Relaxed point defects in ScMgAuO3 (P21/m)

Each is one defect in a periodic cell, named by the atoms that it adds and removes. Nearby atoms may have rearranged, and its site needn't be the most stable one. Unless it was free, the lattice is the bulk crystal's, which may come from another functional.

O in place of one Sc atom (Au12Mg12O37Sc11, charge -3), loosely relaxed in r2SCAN:
72
Lattice="-3.6331 3.1651 -8.5282 -1.8119 6.3303 8.5257 10.8899 0 0.0049" pbc="T T T"
Mg -1.49 3.867 -7.162
Mg 4.065 4.032 -7.21
Sc 1.299 2.688 -7.093
O 4.964 2.415 -6.299
O -3.228 3.945 -6.268
O 2.469 3.87 -6.139
Au -0.491 2.37 -4.302
Au 5.016 5.546 -4.28
Au 4.972 2.393 -4.229
Au 7.701 3.977 -4.201
Au -0.449 5.557 -4.242
Au 2.335 3.928 -4.147
O -0.478 2.375 -2.243
O 7.739 3.988 -2.165
O -0.444 5.53 -2.203
O 5.028 5.53 -2.23
O -3.129 7.116 -2.206
O 2.327 7.08 -2.162
O 4.972 2.383 -2.143
O 2.341 3.897 -2.096
Sc 0.497 0.79 -1.378
Sc 0.496 3.941 -1.365
Sc 5.969 0.786 -1.337
Mg 8.62 2.375 -1.317
Mg -2.251 5.534 -1.288
Mg 3.224 5.525 -1.318
Sc 0.496 7.123 -1.312
Sc 5.922 7.11 -1.344
Sc 5.907 3.915 -1.2
Mg 3.275 2.307 -0.994
O 4.271 0.413 -0.275
O 6.967 2.358 -0.104
O 9.613 0.798 0.016
O 1.267 2.368 -0.023
O -1.291 3.947 0.009
O 4.059 4.21 -0.036
O 1.299 5.552 -0.007
O 6.776 5.556 -0.007
O -1.359 7.016 -0.033
O 4.135 7.219 -0.017
O -4.139 8.721 -0.02
O 1.401 8.7 -0.023
Mg 2.289 4.083 1.23
O 3.689 1.835 1.289
Mg 7.664 3.875 1.342
Mg -3.179 7.077 1.273
Mg 2.215 7.235 1.33
Sc 4.934 8.677 1.349
Sc -0.449 2.414 1.351
Sc 4.971 5.423 1.426
Sc -0.493 5.62 1.362
O 8.634 2.384 2.207
O 0.479 4.021 2.208
O -2.323 5.503 2.166
O 3.087 5.652 2.15
O 5.921 7.124 2.204
O 0.408 7.219 2.214
O -2.374 8.649 2.185
O 2.798 2.537 2.329
O 5.986 4.043 2.307
Au -2.272 5.529 4.211
Au 3.196 5.558 4.166
Au 5.942 3.939 4.307
Au 0.484 3.99 4.266
Au 5.943 7.113 4.263
Au 0.463 7.177 4.293
O 3.277 5.469 6.184
O 8.63 5.534 6.28
O 6.014 7.082 6.302
O 0.524 7.133 6.359
Mg 1.457 5.503 7.11
Mg 6.837 5.515 7.226

O in place of one Sc atom (Au12Mg12O37Sc11, charge -5), loosely relaxed in r2SCAN:
72
Lattice="-3.6331 3.1651 -8.5282 -1.8119 6.3303 8.5257 10.8899 0 0.0049" pbc="T T T"
Mg -1.165 3.951 -7.187
Mg 4.062 4.1 -7.163
O 4.952 2.452 -6.458
O -3.064 3.933 -6.305
O 2.381 3.88 -6.22
Au 5.045 2.416 -4.436
Au -0.483 5.531 -4.296
Au -0.497 2.31 -4.238
Au -3.153 3.965 -4.206
Au 2.297 3.974 -4.226
Au 5.04 5.524 -4.226
O 5.021 2.378 -2.463
O -0.483 2.378 -2.196
O 2.313 3.995 -2.171
O -0.501 5.536 -2.224
O 4.935 5.498 -2.196
O -3.201 7.082 -2.207
O 2.244 7.158 -2.169
O 7.664 3.974 -2.147
Mg 3.202 2.377 -1.431
Mg 8.576 2.381 -1.352
Sc 0.476 0.769 -1.346
Sc 0.479 3.987 -1.346
Mg -2.322 5.505 -1.295
Mg 3.131 5.624 -1.311
Sc 5.844 7.057 -1.324
Sc 0.396 7.176 -1.335
Sc 5.717 0.923 -1.028
Sc 5.729 3.812 -1.017
O 4.692 2.368 -0.181
O 1.368 2.366 -0.085
O -4.174 8.638 -0.064
O 9.711 0.818 0.017
O 7.191 2.383 0.016
O -1.202 3.934 0.027
O 1.273 5.607 -0.05
O 6.752 5.577 0.038
O -1.39 6.9 -0.002
O 4.082 7.33 -0.018
O 1.273 8.667 0.018
O 3.945 0.137 0.081
O 3.97 4.612 0.085
Sc -0.334 2.362 1.345
Mg 2.484 3.96 1.338
Sc -0.451 5.52 1.327
Mg -3.167 7.043 1.291
Mg 2.275 7.175 1.258
Sc 5.004 8.713 1.34
Mg 7.722 3.835 1.368
Sc 4.995 5.476 1.549
Sc -0.458 8.767 1.525
O 0.579 3.973 2.191
O -2.281 5.466 2.184
O 0.503 7.068 2.231
O 3.041 2.371 2.263
O 8.755 2.374 2.263
O 6.035 4.027 2.311
O 3.102 5.662 2.285
O 5.951 7.17 2.272
O -2.35 8.577 2.277
Au 8.603 5.499 4.232
Au 0.498 3.94 4.259
Au 5.906 3.979 4.305
Au 3.145 5.612 4.308
Au 0.477 7.09 4.282
Au 5.883 7.132 4.359
O 8.575 5.539 6.289
O 3.111 5.577 6.337
O 0.501 7.094 6.332
O 5.851 7.107 6.403
Mg 1.303 5.449 7.215
Mg 6.758 5.571 7.246

O in place of one Sc atom (Au12Mg12O37Sc11, charge -4, atomic moments summing to 0.9 μB), loosely relaxed in r2SCAN:
72
Lattice="-3.6331 3.1651 -8.5282 -1.8119 6.3303 8.5257 10.8899 0 0.0049" pbc="T T T"
Mg -1.163 3.948 -7.192
Mg 4.082 4.084 -7.174
O 4.971 2.443 -6.418
O -3.057 3.938 -6.303
O 2.401 3.874 -6.219
Au 5.067 2.409 -4.389
Au -0.479 5.539 -4.31
Au -0.492 2.312 -4.238
Au -3.154 3.966 -4.209
Au 2.333 3.969 -4.238
Au 5.035 5.502 -4.228
O 5.007 2.378 -2.428
O -0.491 2.38 -2.2
O 2.303 4.003 -2.192
O 7.655 3.975 -2.152
O -0.502 5.54 -2.24
O 4.934 5.494 -2.203
O -3.201 7.083 -2.211
O 2.237 7.157 -2.178
Sc 0.465 0.768 -1.351
Mg 3.154 2.379 -1.432
Mg 8.568 2.381 -1.353
Sc 0.468 3.989 -1.345
Mg -2.321 5.508 -1.298
Mg 3.127 5.626 -1.311
Sc 5.845 7.065 -1.328
Sc 0.392 7.172 -1.324
Sc 5.729 0.906 -1.019
Sc 5.74 3.837 -1.016
O 4.659 2.375 -0.218
O 1.365 2.367 -0.087
O 1.272 5.603 -0.051
O -4.172 8.641 -0.067
O 9.697 0.815 0.02
O 7.169 2.379 0.014
O -1.209 3.934 0.028
O 6.748 5.575 0.037
O -1.382 6.901 0.002
O 4.082 7.33 -0.015
O 1.286 8.673 0.023
O 3.966 0.138 0.081
O 3.974 4.614 0.085
Sc -0.338 2.364 1.342
Mg 2.48 3.967 1.333
Sc -0.452 5.516 1.334
Mg -3.164 7.043 1.296
Mg 2.282 7.179 1.263
Sc 5.014 8.717 1.328
Mg 7.723 3.829 1.375
Sc 4.999 5.485 1.543
Sc -0.457 8.757 1.533
O 3.074 2.375 2.25
O 0.585 3.966 2.196
O -2.283 5.463 2.191
O 0.511 7.064 2.237
O 8.751 2.364 2.27
O 6.031 4.031 2.317
O 3.106 5.665 2.294
O 5.95 7.176 2.28
O -2.347 8.58 2.282
Au 8.596 5.491 4.232
Au 0.501 3.946 4.261
Au 5.908 3.979 4.306
Au 3.145 5.63 4.306
Au 0.477 7.089 4.283
Au 5.868 7.128 4.354
O 8.567 5.537 6.282
O 3.115 5.582 6.328
O 0.493 7.089 6.326
O 5.839 7.107 6.392
Mg 1.303 5.451 7.217
Mg 6.754 5.569 7.242

O in place of one Au atom (Au11Mg12O37Sc12, charge -1), loosely relaxed in r2SCAN:
72
Lattice="-3.6331 3.1651 -8.5282 -1.8119 6.3303 8.5257 10.8899 0 0.0049" pbc="T T T"
Mg -1.418 3.855 -7.254
Mg 4.082 3.958 -7.202
O -0.504 2.354 -6.326
O 4.934 2.364 -6.316
O -3.174 3.924 -6.278
O 2.323 3.921 -6.268
Au -0.485 2.385 -4.286
Au 4.963 2.356 -4.255
Au 4.986 5.523 -4.271
Au 2.313 3.92 -4.2
Au -3.146 3.961 -4.217
O -0.521 2.366 -2.234
O 4.947 2.369 -2.178
O 2.315 3.943 -2.153
O 7.731 3.952 -2.165
O -0.476 5.54 -2.165
O 4.964 5.527 -2.202
O -3.142 7.136 -2.189
O 2.32 7.119 -2.167
Sc 0.453 0.803 -1.376
Sc 0.429 3.985 -1.421
Mg -2.263 5.542 -1.371
Sc 0.444 7.085 -1.414
Sc 5.911 7.118 -1.359
Sc 5.905 0.788 -1.307
Mg 8.597 2.375 -1.275
Sc 5.904 3.942 -1.305
Mg 3.17 5.534 -1.295
Mg 3.157 2.367 -1.249
O 9.563 0.775 0.04
O 1.285 2.346 -0.033
O 6.786 2.375 0.013
O -1.334 3.922 0.043
O 1.348 5.537 -0.001
O 6.764 5.56 -0.016
O -1.338 7.142 0.041
O 4.125 7.127 0.04
O -4.125 8.704 -0.013
O 1.327 8.702 -0.001
O 4.114 0.762 0.06
O 4.12 3.985 0.069
Mg 7.736 3.926 1.314
Mg 2.226 4.066 1.276
Sc -0.495 5.544 1.34
Mg -3.175 7.103 1.303
Mg 2.256 7.129 1.309
Sc -0.445 2.372 1.383
Sc 4.983 5.532 1.404
Sc -0.47 8.702 1.389
Sc 4.946 8.692 1.384
Sc 4.902 2.375 1.546
O 2.882 2.374 2.025
O 8.602 2.355 2.207
O 0.461 3.985 2.236
O 5.982 3.988 2.246
O -2.31 5.529 2.182
O 3.138 5.565 2.21
O 0.472 7.101 2.24
O 5.934 7.128 2.245
O 3.785 2.437 3.221
Au -2.271 5.543 4.237
Au 0.502 3.964 4.294
Au 5.968 3.99 4.316
Au 3.16 5.534 4.254
Au 0.471 7.114 4.311
Au 5.912 7.13 4.317
O 8.583 5.535 6.313
O 3.146 5.553 6.309
O 0.495 7.118 6.366
O 5.924 7.121 6.372
Mg 1.366 5.535 7.234
Mg 6.792 5.538 7.239

Mg in place of one O atom (Au12Mg13O35Sc12, charge +2), loosely relaxed in r2SCAN:
72
Lattice="-3.6331 3.1651 -8.5282 -1.8119 6.3303 8.5257 10.8899 0 0.0049" pbc="T T T"
Mg -1.34 3.85 -7.34
Mg 4.138 3.944 -7.222
O 5 2.376 -6.333
O 2.375 3.933 -6.307
O -3.093 4.048 -6.259
Mg -2.304 5.571 -5.116
Au 0.112 5.51 -4.913
Au 4.958 2.335 -4.286
Au -0.462 2.393 -4.314
Au 5.033 5.542 -4.31
Au 2.371 3.923 -4.245
Au 7.546 3.575 -4.139
O -0.473 2.375 -2.252
O -0.464 5.555 -2.301
O 4.973 2.365 -2.22
O 2.347 3.954 -2.204
O 4.98 5.54 -2.242
O 2.317 7.134 -2.222
O 7.757 3.928 -2.137
O -3.141 7.161 -2.137
Sc 0.462 4.017 -1.491
Sc 0.493 0.785 -1.435
Sc 5.943 0.765 -1.391
Sc 5.914 3.963 -1.363
Mg -2.236 5.551 -1.37
Mg 3.173 5.566 -1.377
Sc 0.455 7.1 -1.427
Mg 8.629 2.343 -1.336
Mg 3.187 2.382 -1.292
Sc 5.905 7.118 -1.332
O 1.345 5.526 -0.057
O 9.598 0.798 0.007
O 6.793 2.35 -0.019
O 1.414 2.364 0.02
O -1.285 3.959 -0.002
O 6.769 5.542 -0.025
O -1.285 7.111 0.026
O 4.15 7.142 0.033
O -4.12 8.74 -0.023
O 1.345 8.706 -0.038
O 4.115 0.822 0.078
O 4.123 3.9 0.081
Mg 2.284 4.074 1.139
Sc -0.502 2.385 1.18
Sc 5.117 2.362 1.302
Mg 7.775 3.969 1.295
Sc -0.428 5.543 1.341
Mg -3.132 7.089 1.292
Mg 2.31 7.151 1.284
Sc 4.996 5.536 1.397
Sc -0.435 8.691 1.373
Sc 5.017 8.714 1.38
O 8.648 2.376 2.172
O 6.01 3.96 2.206
O -2.253 5.533 2.181
O 3.14 5.549 2.166
O 0.525 7.11 2.225
O 5.966 7.124 2.227
O -2.291 8.68 2.167
O 0.549 3.883 2.252
Au 3.151 5.51 4.215
Au 8.574 5.571 4.227
Au 5.99 3.977 4.267
Au 5.953 7.047 4.28
Au 0.513 7.207 4.279
Au 0.267 4.379 4.391
O 3.145 5.547 6.277
O 8.594 5.538 6.285
O 0.528 7.142 6.326
O 5.958 7.102 6.321
Mg 6.808 5.524 7.221
Mg 1.383 5.557 7.218

Mg in place of one O atom (Au12Mg13O35Sc12, charge -2), loosely relaxed in r2SCAN:
72
Lattice="-3.6331 3.1651 -8.5282 -1.8119 6.3303 8.5257 10.8899 0 0.0049" pbc="T T T"
Mg 4.108 3.975 -7.2
O -0.667 2.574 -6.65
O -2.968 3.944 -6.639
O 4.957 2.388 -6.328
O 2.331 3.971 -6.281
Mg -1.663 3.523 -5.177
Au -0.241 5.735 -4.999
Au 0.132 1.959 -4.276
Au 4.842 2.293 -4.281
Au 4.901 5.669 -4.313
Au -2.906 6.169 -4.322
Au 2.244 4.022 -4.215
Au 6.975 3.782 -4.042
O 2.416 0.814 -2.151
O 7.719 0.847 -2.18
O 4.954 2.403 -2.209
O 2.332 4.05 -2.175
O 4.914 5.55 -2.218
O -0.394 5.589 -2.222
O -3.154 7.126 -2.216
O 2.289 7.201 -2.225
O -0.517 2.459 -1.904
Sc 0.431 0.799 -1.651
O 7.797 3.957 -1.679
Mg -2.186 5.607 -1.442
Sc 0.471 7.139 -1.357
Sc 5.933 7.135 -1.44
Sc 5.898 0.815 -1.31
Mg 3.191 2.49 -1.314
Sc 0.471 4.022 -1.318
Sc 5.93 4.008 -1.311
Mg 3.154 5.648 -1.314
Mg 8.621 2.317 -1.16
O -4.194 8.748 -0.253
O 9.453 0.746 0.015
O 1.554 2.53 0.014
O 1.409 5.655 -0.023
O 6.665 5.693 0.021
O -1.309 7.199 0.012
O 4.081 7.165 0.005
O 1.306 8.745 -0.013
O 4.171 0.957 0.063
O 6.721 2.322 0.071
O 4.144 3.972 0.123
O -1.181 4.034 0.17
Mg 2.24 0.783 0.729
Mg 7.809 4.019 1.214
Mg -3.185 7.177 1.213
Sc 4.952 8.792 1.242
Mg 2.312 4.095 1.26
Mg 2.292 7.177 1.254
Sc 5.086 2.418 1.382
Sc -0.437 5.591 1.374
Sc 5.025 5.632 1.394
Sc -0.346 2.48 1.476
Sc -0.542 8.732 1.489
O 8.615 2.431 2.141
O -2.313 5.618 2.127
O 6.038 4.04 2.183
O 0.576 4.108 2.189
O 3.18 5.633 2.191
O 0.564 7.152 2.227
O 5.951 7.253 2.216
Au 3.222 5.546 4.234
Au 8.549 5.528 4.172
Au 5.918 4.02 4.25
Au 0.661 6.987 4.296
Au 6.007 7.297 4.293
O 8.499 5.511 6.227
O 3.171 5.576 6.289
Mg 1.369 5.47 7.104
Mg 6.767 5.589 7.229

Mg in place of one O atom (Au12Mg13O35Sc12, charge -4), loosely relaxed in r2SCAN:
72
Lattice="-3.6331 3.1651 -8.5282 -1.8119 6.3303 8.5257 10.8899 0 0.0049" pbc="T T T"
Mg -1.25 3.799 -7.454
Mg 4.051 3.932 -7.237
O -2.996 4.14 -6.674
O 5.03 2.427 -6.318
O 2.321 3.92 -6.266
Au 5.02 2.331 -4.28
Au -1.222 3.281 -4.331
Au 4.796 5.604 -4.26
Au 2.461 3.844 -4.223
Au 0.257 5.519 -4.24
Au 7.153 4.321 -4.114
O -0.474 2.189 -2.27
O 4.976 2.322 -2.227
O 2.572 3.952 -2.181
O 4.962 5.538 -2.158
O 2.44 7.24 -2.187
O 7.604 3.727 -1.949
Sc 0.585 3.794 -1.82
O -3.027 7.01 -1.831
Sc 0.531 7.138 -1.477
Sc 0.574 0.754 -1.446
Mg -2.362 5.286 -1.374
O -0.456 5.406 -1.417
Sc 5.997 7.117 -1.36
Sc 5.951 0.778 -1.288
Mg 3.21 2.275 -1.313
Mg 8.695 2.289 -1.331
Mg 3.208 5.643 -1.315
Sc 5.835 3.909 -1.234
O 1.418 2.333 -0.373
O 1.65 5.768 -0.051
O -4.1 8.717 -0.066
O 4.122 0.843 0.043
O 9.512 0.761 -0.014
O -1.589 3.762 0.048
O 4.268 7.25 0.028
O 1.443 8.757 0.015
O 6.593 2.309 0.123
O 4.161 3.965 0.138
O 6.729 5.493 0.057
O -1.159 7.313 0.067
Sc -0.374 5.473 0.913
Mg 2.418 4.275 1.112
Sc -0.627 2.401 1.219
Mg -3.06 7.107 1.234
Mg 7.701 3.959 1.3
Mg 2.346 7.201 1.262
Sc 5.049 5.637 1.434
Sc 5.08 8.798 1.368
Sc 4.935 2.382 1.507
Sc -0.442 8.615 1.468
O 0.615 3.876 1.704
O -2.161 5.532 2.062
O 3.282 5.745 2.15
O -2.256 8.648 2.107
O 8.479 2.346 2.195
O 0.54 6.974 2.173
O 6.061 7.224 2.241
O 5.96 4.004 2.272
Mg 1.612 2.45 2.987
Au -2.26 5.606 4.123
Au 2.586 4.675 4.154
Au 0.6 6.929 4.209
Au -0.072 3.972 4.331
Au 6.009 4.117 4.314
Au 6.027 7.241 4.297
O 8.643 5.52 6.213
O 0.612 6.995 6.246
O 3.266 5.604 6.349
O 5.955 7.106 6.333
Mg 1.51 5.456 7.204
Mg 6.898 5.597 7.257

Mg in place of one O atom (Au12Mg13O35Sc12, charge -1, atomic moments summing to 0.8 μB), loosely relaxed in r2SCAN:
72
Lattice="-3.6331 3.1651 -8.5282 -1.8119 6.3303 8.5257 10.8899 0 0.0049" pbc="T T T"
Mg 4.102 3.987 -7.202
O -2.945 3.932 -6.608
O -0.598 2.566 -6.503
O 4.95 2.395 -6.339
O 2.318 3.961 -6.275
Mg -1.676 3.619 -5.113
Au -0.235 5.768 -4.988
Au 4.837 2.285 -4.291
Au 4.887 5.688 -4.311
Au -2.922 6.229 -4.306
Au 0.026 1.898 -4.232
Au 2.238 4.009 -4.219
Au 6.941 3.832 -4.059
O 2.378 0.817 -2.181
O 7.747 0.851 -2.179
O 4.944 2.395 -2.218
O 2.32 4.042 -2.189
O -0.408 5.588 -2.227
O 4.915 5.564 -2.22
O -3.152 7.122 -2.221
O 2.296 7.204 -2.233
O -0.498 2.466 -2.044
O 7.797 3.954 -1.72
Sc 0.438 0.814 -1.529
Mg -2.198 5.606 -1.414
Sc 0.469 7.14 -1.385
Sc 5.944 7.133 -1.422
Sc 5.916 0.822 -1.342
Mg 3.178 2.475 -1.329
Sc 0.465 4.034 -1.332
Sc 5.934 4.006 -1.332
Mg 3.151 5.642 -1.327
Mg 8.652 2.34 -1.184
O -4.129 8.725 -0.2
O 9.523 0.782 0.005
O 1.513 2.471 -0.016
O 1.4 5.649 -0.033
O 6.68 5.672 0.022
O -1.315 7.202 0.015
O 4.096 7.175 0.011
O 1.308 8.752 -0.027
O 4.16 0.914 0.056
O 6.716 2.319 0.066
O -1.182 4.004 0.142
O 4.128 3.953 0.116
Mg 2.274 0.757 0.791
Mg 7.801 4.019 1.219
Mg -3.168 7.185 1.241
Mg 2.316 4.084 1.251
Mg 2.289 7.174 1.252
Sc 4.963 8.78 1.282
Sc 5.082 2.416 1.378
Sc -0.432 5.58 1.364
Sc 5.024 5.626 1.386
Sc -0.503 8.738 1.403
Sc -0.352 2.453 1.487
O 8.605 2.435 2.147
O -2.301 5.606 2.145
O 6.028 4.032 2.186
O 0.578 4.09 2.169
O 3.171 5.632 2.185
O 0.541 7.169 2.227
O 5.959 7.237 2.226
Au 5.915 4.024 4.247
Au 3.179 5.546 4.222
Au 8.552 5.491 4.188
Au 0.619 7.037 4.284
Au 6.007 7.302 4.298
O 8.544 5.536 6.245
O 3.163 5.582 6.273
Mg 1.359 5.483 7.086
Mg 6.79 5.586 7.22

Mg in place of one Au atom (Au11Mg13O36Sc12, charge +1), relaxed in r2SCAN:
72
Lattice="-3.6331 3.1651 -8.5282 -1.8119 6.3303 8.5257 10.8899 0 0.0049" pbc="T T T"
Mg -1.346 3.974 -7.212
Mg 4.08 3.955 -7.213
O -0.494 2.382 -6.332
O 4.95 2.368 -6.341
O -3.14 3.959 -6.287
O 2.288 3.959 -6.286
Au -0.461 2.424 -4.295
Au 4.975 2.366 -4.297
Mg -0.634 5.543 -4.296
Au 4.978 5.54 -4.294
Au -3.122 3.974 -4.233
Au 2.253 3.981 -4.235
O -0.469 5.538 -2.345
O -0.48 2.385 -2.244
O 4.963 2.373 -2.239
O 2.298 3.963 -2.198
O 7.765 3.963 -2.189
O 4.965 5.538 -2.233
O -3.123 7.114 -2.197
O 2.302 7.118 -2.19
Sc 0.473 0.794 -1.369
Sc 5.914 0.784 -1.372
Sc 0.461 3.975 -1.37
Sc 5.919 3.955 -1.365
Sc 0.462 7.103 -1.372
Sc 5.92 7.116 -1.363
Mg 3.17 2.38 -1.324
Mg 8.618 2.37 -1.308
Mg -2.245 5.539 -1.309
Mg 3.174 5.537 -1.313
O 4.121 0.789 0.031
O 9.58 0.794 0.03
O 1.331 2.379 -0.018
O 6.762 2.374 -0.029
O 4.115 3.943 0.03
O -1.308 3.966 0.02
O 1.308 5.54 -0.032
O 6.764 5.534 -0.019
O -1.316 7.112 0.022
O 4.127 7.114 0.028
O -4.122 8.704 -0.03
O 1.312 8.701 -0.028
Mg 2.288 3.918 1.313
Mg 7.711 3.955 1.317
Mg -3.168 7.123 1.312
Mg 2.277 7.11 1.309
Sc -0.473 2.372 1.366
Sc 4.953 2.369 1.368
Sc -0.463 5.536 1.379
Sc 4.978 5.536 1.374
Sc -0.463 8.7 1.366
Sc 4.981 8.702 1.37
O 8.581 2.373 2.187
O 0.498 3.946 2.247
O 5.919 3.943 2.243
O -2.305 5.537 2.19
O 3.132 5.515 2.192
O 0.49 7.12 2.24
O 5.931 7.118 2.239
O 3.156 2.365 2.302
Au -2.266 5.544 4.233
Au 3.16 5.485 4.229
Au 0.522 3.944 4.297
Au 5.892 3.939 4.3
Au 0.485 7.125 4.295
Au 5.925 7.119 4.298
O 3.145 5.526 6.28
O 8.601 5.538 6.295
O 0.499 7.122 6.336
O 5.943 7.119 6.343
Mg 1.359 5.541 7.22
Mg 6.806 5.534 7.215

Sc in place of one O atom (Au12Mg12O35Sc13, charge +1), loosely relaxed in r2SCAN:
72
Lattice="-3.6331 3.1651 -8.5282 -1.8119 6.3303 8.5257 10.8899 0 0.0049" pbc="T T T"
Mg -1.291 3.945 -7.3
Mg 4.159 4.004 -7.243
O 2.347 4.014 -6.368
O -0.455 2.397 -6.312
O -2.904 4.206 -6.213
Au 4.334 2.229 -4.345
Au -0.455 2.379 -4.285
Au 2.224 4.08 -4.294
Au 5.05 5.533 -4.312
Au 6.824 2.876 -4.16
Sc -2.236 4.557 -4.135
O -0.562 5.538 -2.362
O 2.29 7.115 -2.251
O -0.481 2.379 -2.242
O 4.882 2.367 -2.162
O 2.27 4.014 -2.247
O 7.926 4.123 -2.188
O 4.982 5.571 -2.248
O -3.153 7.176 -2.203
Sc 5.951 0.783 -1.453
Sc 5.996 3.982 -1.534
Sc 0.427 7.104 -1.488
Sc 0.424 4.036 -1.439
Mg 3.18 5.56 -1.354
Sc 0.439 0.792 -1.296
Mg 3.108 2.429 -1.325
Mg 8.629 2.414 -1.323
Sc 5.905 7.143 -1.296
Mg -2.247 5.658 -1.207
O 6.83 2.406 -0.108
O 1.293 5.576 -0.073
O 6.791 5.558 -0.059
O 1.264 8.683 -0.09
O 1.405 2.45 -0.009
O -1.269 4.002 0.04
O 4.085 3.955 0.037
O 4.102 7.094 -0.022
O -1.338 7.155 0.001
O -4.096 8.748 0.025
O 4.096 0.825 0.064
O 9.669 0.839 0.122
Sc 5.115 2.418 1.175
Mg 2.268 4.057 1.228
Mg 2.264 7.144 1.227
Mg 7.783 4.005 1.281
Sc -0.454 5.581 1.342
Sc 4.976 5.566 1.32
Mg -3.144 7.159 1.317
Sc -0.422 8.745 1.331
Sc -0.395 2.436 1.363
Sc 5.038 8.821 1.641
O 3.079 8.703 2.085
O 8.642 2.418 2.174
O 5.993 3.97 2.152
O -2.274 5.573 2.191
O 3.136 5.603 2.154
O 0.466 7.146 2.234
O 5.971 7.083 2.197
O 0.532 4.042 2.261
Au 3.514 2.678 3.361
Au 5.976 3.937 4.225
Au -2.234 5.513 4.245
Au 3.156 5.589 4.194
Au 0.492 4.036 4.306
Au 6.101 6.806 4.307
Au 0.294 7.059 4.292
O 3.114 5.568 6.244
O 8.613 5.549 6.321
O 0.435 7.136 6.334
O 6.025 7.065 6.405
Mg 1.348 5.585 7.21
Mg 6.821 5.464 7.262

Sc in place of one O atom (Au12Mg12O35Sc13, charge -1), loosely relaxed in r2SCAN:
72
Lattice="-3.6331 3.1651 -8.5282 -1.8119 6.3303 8.5257 10.8899 0 0.0049" pbc="T T T"
Mg 4.093 3.977 -7.232
O 4.935 2.371 -6.349
O 2.344 4.047 -6.329
Sc -1.922 1.903 -5.001
Au -3.345 4.147 -4.944
Au 5.067 2.356 -4.294
Au -0.523 5.454 -4.313
Au 5.03 5.605 -4.305
Au 0.464 2.533 -4.167
Au 2.563 4.124 -4.217
O 7.684 3.994 -2.302
O 2.34 0.808 -2.159
O 5.002 2.375 -2.225
O -0.491 5.546 -2.247
O 4.941 5.569 -2.239
O -3.169 7.148 -2.199
O 2.361 3.977 -2.132
O 2.289 7.038 -2.114
O -0.578 2.433 -2.026
O 7.779 0.837 -1.887
Sc 0.429 0.828 -1.45
Sc 0.485 3.98 -1.397
Sc 5.942 3.992 -1.382
Mg -2.304 5.513 -1.448
Sc 5.87 7.146 -1.396
Sc 5.927 0.781 -1.302
Mg 3.224 2.389 -1.327
Mg 8.526 2.504 -1.301
Sc 0.438 7.129 -1.302
Mg 3.205 5.517 -1.192
O -4.204 8.796 -0.167
O 6.768 5.57 -0.057
O 4.123 0.836 0.049
O 1.321 2.359 0.028
O 6.753 2.48 0.003
O 1.272 5.513 -0.011
O -1.348 7.089 -0.005
O 4.099 7.167 0.041
O 1.291 8.654 0.035
O -1.373 3.991 0.056
O 4.105 3.979 0.052
O 9.654 0.827 0.152
Mg -3.145 7.056 0.963
Mg 2.308 0.884 1.126
Sc 4.894 8.717 1.238
Sc 4.973 2.442 1.325
Sc -0.52 2.464 1.29
Mg 2.268 3.964 1.286
Mg 7.686 3.994 1.275
Sc -0.505 5.562 1.342
Mg 2.224 7.147 1.298
Sc -0.555 8.757 1.632
Sc 5.015 5.645 1.697
O -2.573 8.686 1.918
O 6.104 7.348 1.997
O -2.361 5.598 2.147
O 3.126 2.375 2.168
O 8.573 2.427 2.173
O 0.462 3.977 2.214
O 3.066 5.55 2.153
O 0.472 7.086 2.224
O 5.957 3.947 2.254
Au 2.968 5.416 4.247
Au 8.493 5.647 4.196
Au 5.965 3.814 4.344
Au 0.421 3.941 4.276
Au 0.576 6.986 4.307
Au 5.407 6.489 4.444
O 3.121 5.524 6.347
O 8.524 5.556 6.265
Mg 6.751 5.498 7.198
Mg 1.355 5.562 7.228

Sc in place of one O atom (Au12Mg12O35Sc13, charge -3), loosely relaxed in r2SCAN:
72
Lattice="-3.6331 3.1651 -8.5282 -1.8119 6.3303 8.5257 10.8899 0 0.0049" pbc="T T T"
Mg -1.371 3.993 -7.346
Mg 4.109 3.978 -7.247
O 4.98 2.427 -6.323
O 2.362 3.992 -6.322
Au -3.286 4.076 -4.938
Au 5.055 2.388 -4.271
Au -0.422 5.418 -4.332
Au 4.962 5.542 -4.272
Au 0.425 2.478 -4.159
Au 2.515 4.121 -4.211
O 7.651 3.98 -2.284
O -0.451 5.621 -2.269
O 4.991 2.368 -2.209
O 4.913 5.545 -2.174
Mg -2.392 5.69 -2.24
O 2.364 0.823 -2.136
O 7.816 0.911 -2.146
O -0.578 2.51 -2.066
O 2.333 4.021 -2.123
O 2.352 7.124 -2.117
Sc 5.869 7.185 -1.474
Sc 0.449 0.923 -1.423
Sc 0.459 4.039 -1.353
Sc 6.018 0.811 -1.313
Mg 3.217 2.431 -1.299
Mg 8.55 2.523 -1.285
Sc 5.919 3.991 -1.31
Sc 0.486 7.216 -1.26
O -3.08 7.167 -1.226
Mg 3.178 5.57 -1.147
O 1.266 5.577 -0.091
O 4.179 7.315 -0.085
O 1.344 2.405 -0.017
O 6.791 2.401 0.007
O 4.098 3.81 0.01
O 1.494 8.748 -0.002
O -4.323 9.106 -0.012
O 4.11 0.802 0.106
O 9.574 0.88 0.087
O -1.344 3.94 0.087
O 6.528 5.355 0.136
O -1.008 7.261 0.244
Mg -3.094 6.961 0.788
Mg 2.312 3.926 1.243
Sc 4.925 8.739 1.197
Sc 4.98 2.361 1.32
Sc -0.515 2.497 1.303
Mg 7.679 3.975 1.26
Sc -0.417 5.569 1.312
Mg 2.276 7.232 1.294
Sc 5.047 5.56 1.653
Sc -0.587 8.687 1.713
O 3.132 5.588 1.788
O 0.529 3.981 2.038
O 6.103 7.281 1.955
O -2.618 8.589 1.963
O -2.326 5.575 2.11
O 3.137 2.316 2.168
O 8.564 2.415 2.191
O 5.954 3.842 2.307
O 0.584 7.08 2.309
Sc -3.823 8 3.526
Au -2.316 5.646 4.14
Au 2.52 4.967 4.154
Au 0.041 3.774 4.347
Au 5.997 3.866 4.369
Au 4.884 6.376 4.36
Au 0.648 7.001 4.352
O 8.584 5.654 6.2
O 3.201 5.602 6.484
Mg 6.802 5.616 7.17
Mg 1.478 5.698 7.351
